Relaxed structures from a DFT study of GaEt3 adsorbed on bare wurtzite ZnO(10-10)

They can include metastable forms and reference structures, such as a clean host or a free molecule. Learned potentials proposed many of the starting structures, and made any amorphous part.

A slab (C6GaH15O64Zn64), relaxed in r2SCAN+rVV10 with the first 64 atoms held:
150
Lattice="12.9027 0 0 0 10.3924 0 0 0 30" pbc="T T F"
O 1.611 1.972 5
O 4.837 1.972 5
O 8.062 1.972 5
O 11.288 1.972 5
O 1.611 7.168 5
O 4.837 7.168 5
O 8.062 7.168 5
O 11.288 7.168 5
Zn 1.607 0.163 5.344
Zn 4.833 0.163 5.344
Zn 8.059 0.163 5.344
Zn 11.284 0.163 5.344
Zn 1.607 5.359 5.344
Zn 4.833 5.359 5.344
Zn 8.059 5.359 5.344
Zn 11.284 5.359 5.344
Zn 3.224 2.578 5.815
Zn 6.45 2.578 5.815
Zn 9.675 2.578 5.815
Zn 12.901 2.578 5.815
Zn 3.224 7.774 5.815
Zn 6.45 7.774 5.815
Zn 9.675 7.774 5.815
Zn 12.901 7.774 5.815
O 3.22 4.541 5.964
O 6.446 4.541 5.964
O 9.671 4.541 5.964
O 12.897 4.541 5.964
O 3.22 9.737 5.964
O 6.446 9.737 5.964
O 9.671 9.737 5.964
O 12.897 9.737 5.964
O 0.003 1.941 7.765
O 3.228 1.941 7.765
O 6.454 1.941 7.765
O 9.68 1.941 7.765
O 0.003 7.137 7.765
O 3.228 7.137 7.765
O 6.454 7.137 7.765
O 9.68 7.137 7.765
Zn -0.001 5.179 7.878
Zn 3.225 5.179 7.878
Zn 6.45 5.179 7.878
Zn 9.676 5.179 7.878
Zn -0.001 10.376 7.878
Zn 3.225 10.376 7.878
Zn 6.45 10.376 7.878
Zn 9.676 10.376 7.878
Zn 1.616 2.556 8.675
Zn 4.841 2.556 8.675
Zn 8.067 2.556 8.675
Zn 11.293 2.556 8.675
Zn 1.616 7.752 8.675
Zn 4.841 7.752 8.675
Zn 8.067 7.752 8.675
Zn 11.293 7.752 8.675
O 1.612 4.53 8.758
O 4.838 4.53 8.758
O 8.064 4.53 8.758
O 11.289 4.53 8.758
O 1.612 9.726 8.758
O 4.838 9.726 8.758
O 8.064 9.726 8.758
O 11.289 9.726 8.758
O 1.611 7.126 10.548
O 1.608 1.938 10.556
O 4.838 1.928 10.559
O 8.064 1.935 10.56
O 11.297 1.933 10.564
Zn 1.613 5.158 10.636
Zn 4.841 5.165 10.636
Zn 8.066 5.16 10.642
Zn 11.295 5.17 10.639
O 4.833 7.137 10.56
O 8.071 7.134 10.568
O 11.319 7.143 10.575
Zn 4.835 10.345 10.641
Zn 11.287 10.347 10.638
Zn 1.609 10.361 10.621
Zn 8.054 10.35 10.637
Zn 3.222 2.566 11.443
Zn 6.449 2.583 11.438
Zn 9.68 2.59 11.431
Zn 9.696 7.773 11.449
Zn 0.005 2.588 11.451
O 3.228 4.523 11.533
Zn 0.039 7.768 11.503
Zn 3.206 7.782 11.453
Zn 6.446 7.77 11.45
O 0.009 9.736 11.536
O 3.209 9.747 11.548
O 9.668 9.733 11.535
O 0.002 4.545 11.556
O 6.451 4.541 11.552
O 9.682 4.548 11.552
O 6.445 9.731 11.551
O 9.674 1.951 13.345
O 3.226 7.148 13.312
O 0.03 1.937 13.366
O 3.201 1.916 13.352
O 6.446 1.938 13.353
Zn 3.241 5.185 13.445
O 6.454 7.138 13.367
O 9.704 7.145 13.37
O 0.062 7.17 13.405
Zn 12.894 10.354 13.434
Zn 6.448 5.172 13.501
Zn 9.686 5.177 13.505
Zn 12.9 5.197 13.489
Zn 3.198 10.334 13.465
Zn 6.432 10.36 13.494
Zn 9.648 10.375 13.468
Zn 4.818 2.737 13.959
Zn 11.302 2.748 13.953
Zn 1.624 2.787 14.025
Zn 8.058 2.766 13.959
Zn 4.829 7.923 14.025
Zn 11.322 7.947 14.029
Zn 8.078 7.952 13.963
O 11.275 9.787 14.248
O 4.829 4.549 14.308
O 1.627 4.611 14.312
O 8.066 4.574 14.319
O 11.302 4.558 14.315
O 4.812 9.76 14.3
O 8.05 9.764 14.315
Zn 1.68 7.671 14.385
O 1.575 9.712 14.355
H 4.245 6.495 15.745
H 1.792 1.846 15.92
H 12.109 7.432 15.987
H 1.884 6.304 16.192
H 3.811 0.193 16.32
Ga 1.551 9.426 16.296
C 2.314 7.299 16.392
H 4.343 8.153 16.446
H 12.008 10.051 16.447
C 3.841 7.18 16.507
C 2.337 1.699 16.873
H 3.085 2.496 16.933
C 11.938 7.957 16.945
C 2.923 0.286 16.953
C 12.609 9.33 17.005
H 10.856 8.011 17.099
H 1.893 7.503 17.387
H 4.15 6.731 17.455
H 1.593 1.884 17.651
H 12.337 7.265 17.69
H 3.232 0.07 17.979
H 12.633 9.671 18.046

A slab (C6GaH15O64Zn64), relaxed in r2SCAN+rVV10 with the first 64 atoms held:
150
Lattice="12.9027 0 0 0 10.3924 0 0 0 30" pbc="T T F"
O 1.611 1.972 5
O 4.837 1.972 5
O 8.062 1.972 5
O 11.288 1.972 5
O 1.611 7.168 5
O 4.837 7.168 5
O 8.062 7.168 5
O 11.288 7.168 5
Zn 1.607 0.163 5.344
Zn 4.833 0.163 5.344
Zn 8.059 0.163 5.344
Zn 11.284 0.163 5.344
Zn 1.607 5.359 5.344
Zn 4.833 5.359 5.344
Zn 8.059 5.359 5.344
Zn 11.284 5.359 5.344
Zn 3.224 2.578 5.815
Zn 6.45 2.578 5.815
Zn 9.675 2.578 5.815
Zn 12.901 2.578 5.815
Zn 3.224 7.774 5.815
Zn 6.45 7.774 5.815
Zn 9.675 7.774 5.815
Zn 12.901 7.774 5.815
O 3.22 4.541 5.964
O 6.446 4.541 5.964
O 9.671 4.541 5.964
O 12.897 4.541 5.964
O 3.22 9.737 5.964
O 6.446 9.737 5.964
O 9.671 9.737 5.964
O 12.897 9.737 5.964
O 0.003 1.941 7.765
O 3.228 1.941 7.765
O 6.454 1.941 7.765
O 9.68 1.941 7.765
O 0.003 7.137 7.765
O 3.228 7.137 7.765
O 6.454 7.137 7.765
O 9.68 7.137 7.765
Zn -0.001 5.179 7.878
Zn 3.225 5.179 7.878
Zn 6.45 5.179 7.878
Zn 9.676 5.179 7.878
Zn -0.001 10.376 7.878
Zn 3.225 10.376 7.878
Zn 6.45 10.376 7.878
Zn 9.676 10.376 7.878
Zn 1.616 2.556 8.675
Zn 4.841 2.556 8.675
Zn 8.067 2.556 8.675
Zn 11.293 2.556 8.675
Zn 1.616 7.752 8.675
Zn 4.841 7.752 8.675
Zn 8.067 7.752 8.675
Zn 11.293 7.752 8.675
O 1.612 4.53 8.758
O 4.838 4.53 8.758
O 8.064 4.53 8.758
O 11.289 4.53 8.758
O 1.612 9.726 8.758
O 4.838 9.726 8.758
O 8.064 9.726 8.758
O 11.289 9.726 8.758
O 1.615 1.929 10.546
O 4.815 1.948 10.577
O 8.071 1.934 10.563
O 11.309 1.944 10.567
Zn 4.842 5.149 10.637
Zn 11.29 5.149 10.637
Zn 1.616 5.17 10.62
Zn 8.069 5.157 10.638
O 1.62 7.14 10.557
O 4.837 7.126 10.56
O 8.064 7.133 10.566
O 11.29 7.124 10.557
Zn 1.615 10.355 10.635
Zn 4.837 10.365 10.64
Zn 8.066 10.35 10.642
Zn 11.291 10.364 10.638
Zn 6.448 2.578 11.434
Zn 0.001 7.78 11.43
Zn 3.231 7.792 11.442
Zn 6.446 7.777 11.447
Zn 9.682 7.778 11.443
Zn 0.033 2.579 11.477
Zn 3.184 2.569 11.497
Zn 9.691 2.575 11.451
O 0.015 4.546 11.536
O 3.216 4.536 11.532
O 6.456 4.537 11.543
O 9.678 4.535 11.548
O 0.002 9.735 11.544
O 6.449 9.736 11.548
O 3.226 9.748 11.559
O 9.682 9.736 11.551
O 0.01 7.121 13.331
O 3.217 7.131 13.345
O 6.458 1.932 13.35
O 9.685 1.938 13.368
O 0.056 1.973 13.355
O 3.151 1.978 13.405
Zn 3.249 5.158 13.423
Zn 12.894 5.151 13.437
O 6.437 7.141 13.364
O 9.693 7.134 13.36
Zn 0.013 0.007 13.468
Zn 3.215 0.005 13.499
Zn 6.46 5.173 13.487
Zn 9.687 5.163 13.49
Zn 6.454 10.357 13.498
Zn 9.68 10.364 13.501
Zn 4.821 2.714 13.945
Zn 11.322 2.701 14.017
Zn 8.067 2.762 13.965
Zn 8.068 7.939 13.967
Zn 1.61 7.96 13.976
Zn 4.821 7.955 14.007
Zn 11.312 7.956 13.972
O 4.841 4.534 14.257
O 11.303 4.538 14.281
O 1.629 4.612 14.345
O 8.07 4.572 14.317
O 8.068 9.749 14.315
O 1.607 9.768 14.328
O 4.828 9.774 14.314
O 11.309 9.77 14.304
Zn 1.59 2.553 14.459
H 4.121 6.385 15.771
H 12.246 1.098 15.897
H 0.309 7.238 15.94
Ga 1.617 4.495 16.277
H 1.731 1.245 16.389
H 12.022 5.011 16.401
C 1.159 2.183 16.458
H 11.941 2.755 16.491
C 12.568 1.863 16.613
H 4.125 4.089 16.698
C 3.936 6.229 16.841
C 12.884 5.338 16.985
C 0.08 6.867 16.951
C 3.398 4.813 17.072
H 3.245 7.005 17.181
H 12.047 7.355 17.246
H 1.548 2.591 17.403
H 4.89 6.395 17.351
H 12.329 1.457 17.601
H 0.864 7.255 17.604
H 12.73 5.004 18.016
H 3.292 4.634 18.148

A slab (C6GaH15O64Zn64), relaxed in r2SCAN+rVV10 with the first 64 atoms held:
150
Lattice="12.9027 0 0 0 10.3924 0 0 0 30" pbc="T T F"
O 1.611 1.972 5
O 4.837 1.972 5
O 8.062 1.972 5
O 11.288 1.972 5
O 1.611 7.168 5
O 4.837 7.168 5
O 8.062 7.168 5
O 11.288 7.168 5
Zn 1.607 0.163 5.344
Zn 4.833 0.163 5.344
Zn 8.059 0.163 5.344
Zn 11.284 0.163 5.344
Zn 1.607 5.359 5.344
Zn 4.833 5.359 5.344
Zn 8.059 5.359 5.344
Zn 11.284 5.359 5.344
Zn 3.224 2.578 5.815
Zn 6.45 2.578 5.815
Zn 9.675 2.578 5.815
Zn 12.901 2.578 5.815
Zn 3.224 7.774 5.815
Zn 6.45 7.774 5.815
Zn 9.675 7.774 5.815
Zn 12.901 7.774 5.815
O 3.22 4.541 5.964
O 6.446 4.541 5.964
O 9.671 4.541 5.964
O 12.897 4.541 5.964
O 3.22 9.737 5.964
O 6.446 9.737 5.964
O 9.671 9.737 5.964
O 12.897 9.737 5.964
O 0.003 1.941 7.765
O 3.228 1.941 7.765
O 6.454 1.941 7.765
O 9.68 1.941 7.765
O 0.003 7.137 7.765
O 3.228 7.137 7.765
O 6.454 7.137 7.765
O 9.68 7.137 7.765
Zn -0.001 5.179 7.878
Zn 3.225 5.179 7.878
Zn 6.45 5.179 7.878
Zn 9.676 5.179 7.878
Zn -0.001 10.376 7.878
Zn 3.225 10.376 7.878
Zn 6.45 10.376 7.878
Zn 9.676 10.376 7.878
Zn 1.616 2.556 8.675
Zn 4.841 2.556 8.675
Zn 8.067 2.556 8.675
Zn 11.293 2.556 8.675
Zn 1.616 7.752 8.675
Zn 4.841 7.752 8.675
Zn 8.067 7.752 8.675
Zn 11.293 7.752 8.675
O 1.612 4.53 8.758
O 4.838 4.53 8.758
O 8.064 4.53 8.758
O 11.289 4.53 8.758
O 1.612 9.726 8.758
O 4.838 9.726 8.758
O 8.064 9.726 8.758
O 11.289 9.726 8.758
O 4.837 1.929 10.548
O 1.643 1.947 10.575
O 8.059 1.94 10.559
O 11.297 1.938 10.568
Zn 8.061 5.149 10.641
Zn 1.61 5.15 10.639
Zn 4.835 5.165 10.621
Zn 11.28 5.154 10.637
O 1.62 7.129 10.565
O 4.833 7.134 10.556
O 8.064 7.123 10.559
O 11.289 7.131 10.56
Zn 1.618 10.366 10.639
Zn 4.839 10.354 10.636
Zn 8.067 10.361 10.636
Zn 11.291 10.356 10.642
Zn 0.019 2.576 11.449
Zn 0.003 7.786 11.431
Zn 6.448 7.762 11.443
Zn 9.674 7.779 11.438
Zn 3.264 2.572 11.503
Zn 6.432 2.586 11.453
Zn 9.672 2.574 11.451
O 3.235 4.539 11.537
O 12.894 4.536 11.535
O 6.434 4.551 11.549
Zn 3.231 7.784 11.451
O 6.454 9.719 11.533
O 9.671 4.534 11.551
O 0.005 9.744 11.552
O 3.228 9.741 11.556
O 9.677 9.737 11.553
O 6.452 1.952 13.312
O 12.9 7.147 13.345
O 0.028 1.948 13.37
O 9.68 1.942 13.367
O 3.288 1.973 13.405
Zn 3.218 5.157 13.435
O 3.256 7.132 13.366
O 6.428 7.112 13.352
O 9.671 7.134 13.353
Zn 6.466 10.381 13.445
Zn 3.224 0.001 13.489
Zn 6.424 5.137 13.466
Zn 9.658 5.164 13.494
Zn 12.874 5.178 13.469
Zn 0.009 10.373 13.505
Zn 9.674 10.368 13.501
Zn 1.646 2.75 14.029
Zn 8.055 2.726 14.025
Zn 11.304 2.756 13.964
Zn 1.625 7.944 13.953
Zn 8.043 7.933 13.96
Zn 4.85 7.982 14.025
Zn 11.284 7.962 13.96
O 1.599 4.59 14.248
O 8.038 4.563 14.301
O 11.276 4.567 14.315
O 8.055 9.745 14.308
O 1.625 9.753 14.314
O 4.854 9.806 14.313
O 11.293 9.769 14.319
Zn 4.906 2.474 14.386
O 4.801 4.515 14.356
H 7.473 1.298 15.746
H 5.04 7.048 15.924
H 2.433 2.23 15.985
H 5.113 1.105 16.192
Ga 4.777 4.227 16.298
H 7.04 5.38 16.331
C 5.542 2.101 16.392
H 7.57 2.956 16.445
C 7.069 1.983 16.507
H 2.329 4.848 16.451
C 2.262 2.754 16.944
C 5.572 6.891 16.882
C 2.932 4.127 17.006
C 6.15 5.476 16.96
H 6.323 7.684 16.955
H 1.18 2.806 17.099
H 5.121 2.304 17.387
H 7.379 1.536 17.456
H 2.663 2.06 17.687
H 4.819 7.076 17.652
H 2.955 4.465 18.048
H 6.453 5.255 17.987

A slab (C6GaH15O64Zn64), relaxed in r2SCAN+rVV10 with the first 64 atoms held:
150
Lattice="12.9027 0 0 0 10.3924 0 0 0 30" pbc="T T F"
O 1.611 1.972 5
O 4.837 1.972 5
O 8.062 1.972 5
O 11.288 1.972 5
O 1.611 7.168 5
O 4.837 7.168 5
O 8.062 7.168 5
O 11.288 7.168 5
Zn 1.607 0.163 5.344
Zn 4.833 0.163 5.344
Zn 8.059 0.163 5.344
Zn 11.284 0.163 5.344
Zn 1.607 5.359 5.344
Zn 4.833 5.359 5.344
Zn 8.059 5.359 5.344
Zn 11.284 5.359 5.344
Zn 3.224 2.578 5.815
Zn 6.45 2.578 5.815
Zn 9.675 2.578 5.815
Zn 12.901 2.578 5.815
Zn 3.224 7.774 5.815
Zn 6.45 7.774 5.815
Zn 9.675 7.774 5.815
Zn 12.901 7.774 5.815
O 3.22 4.541 5.964
O 6.446 4.541 5.964
O 9.671 4.541 5.964
O 12.897 4.541 5.964
O 3.22 9.737 5.964
O 6.446 9.737 5.964
O 9.671 9.737 5.964
O 12.897 9.737 5.964
O 0.003 1.941 7.765
O 3.228 1.941 7.765
O 6.454 1.941 7.765
O 9.68 1.941 7.765
O 0.003 7.137 7.765
O 3.228 7.137 7.765
O 6.454 7.137 7.765
O 9.68 7.137 7.765
Zn -0.001 5.179 7.878
Zn 3.225 5.179 7.878
Zn 6.45 5.179 7.878
Zn 9.676 5.179 7.878
Zn -0.001 10.376 7.878
Zn 3.225 10.376 7.878
Zn 6.45 10.376 7.878
Zn 9.676 10.376 7.878
Zn 1.616 2.556 8.675
Zn 4.841 2.556 8.675
Zn 8.067 2.556 8.675
Zn 11.293 2.556 8.675
Zn 1.616 7.752 8.675
Zn 4.841 7.752 8.675
Zn 8.067 7.752 8.675
Zn 11.293 7.752 8.675
O 1.612 4.53 8.758
O 4.838 4.53 8.758
O 8.064 4.53 8.758
O 11.289 4.53 8.758
O 1.612 9.726 8.758
O 4.838 9.726 8.758
O 8.064 9.726 8.758
O 11.289 9.726 8.758
O 4.84 1.929 10.546
O 1.631 1.944 10.567
O 8.039 1.948 10.577
O 11.295 1.934 10.564
Zn 1.611 5.149 10.637
Zn 8.066 5.149 10.637
Zn 4.841 5.17 10.62
Zn 11.293 5.156 10.638
O 1.611 7.124 10.557
O 4.846 7.139 10.557
O 8.062 7.125 10.56
O 11.289 7.132 10.565
Zn 1.613 10.364 10.638
Zn 4.84 10.355 10.636
Zn 8.061 10.365 10.64
Zn 11.29 10.35 10.642
Zn 9.673 2.578 11.434
Zn 0.004 7.778 11.443
Zn 3.225 7.779 11.429
Zn 6.456 7.791 11.443
Zn 9.671 7.777 11.446
Zn 0.013 2.574 11.451
Zn 3.257 2.579 11.476
Zn 6.409 2.569 11.498
O 0 4.535 11.547
O 3.239 4.545 11.535
O 6.44 4.536 11.535
O 9.681 4.537 11.544
O 3.227 9.735 11.543
O 9.673 9.736 11.548
O 0.004 9.736 11.551
O 6.451 9.747 11.56
O 3.235 7.121 13.329
O 6.441 7.13 13.346
O 0.006 1.938 13.368
O 9.681 1.932 13.35
O 3.278 1.972 13.353
O 6.375 1.978 13.406
Zn 3.215 5.15 13.436
Zn 6.471 5.157 13.427
O 0.014 7.133 13.359
O 9.662 7.141 13.364
Zn 3.237 0.006 13.466
Zn 6.44 0.005 13.499
Zn 0.008 5.163 13.49
Zn 9.684 5.172 13.487
Zn 0.002 10.363 13.5
Zn 9.678 10.357 13.498
Zn 8.045 2.715 13.947
Zn 1.643 2.701 14.016
Zn 11.291 2.761 13.965
Zn 11.292 7.939 13.966
Zn 1.634 7.954 13.971
Zn 4.834 7.961 13.975
Zn 8.045 7.954 14.005
O 1.624 4.538 14.281
O 8.065 4.535 14.259
O 4.851 4.609 14.348
O 11.294 4.571 14.317
O 11.292 9.75 14.315
O 1.631 9.767 14.303
O 4.831 9.769 14.327
O 8.053 9.773 14.314
Zn 4.812 2.55 14.459
H 7.31 6.394 15.783
H 2.563 1.086 15.89
H 3.49 7.215 15.922
Ga 4.832 4.486 16.28
H 4.948 1.237 16.384
H 2.33 4.988 16.415
C 4.376 2.174 16.456
H 2.253 2.742 16.484
C 2.882 1.851 16.608
H 7.34 4.08 16.688
C 7.146 6.219 16.854
C 3.28 6.854 16.941
C 3.195 5.325 16.99
C 6.613 4.799 17.073
H 6.459 6.988 17.218
H 2.347 7.338 17.247
H 8.108 6.379 17.348
H 4.762 2.579 17.403
H 2.642 1.445 17.595
H 4.072 7.255 17.578
H 3.05 4.998 18.025
H 6.513 4.609 18.148
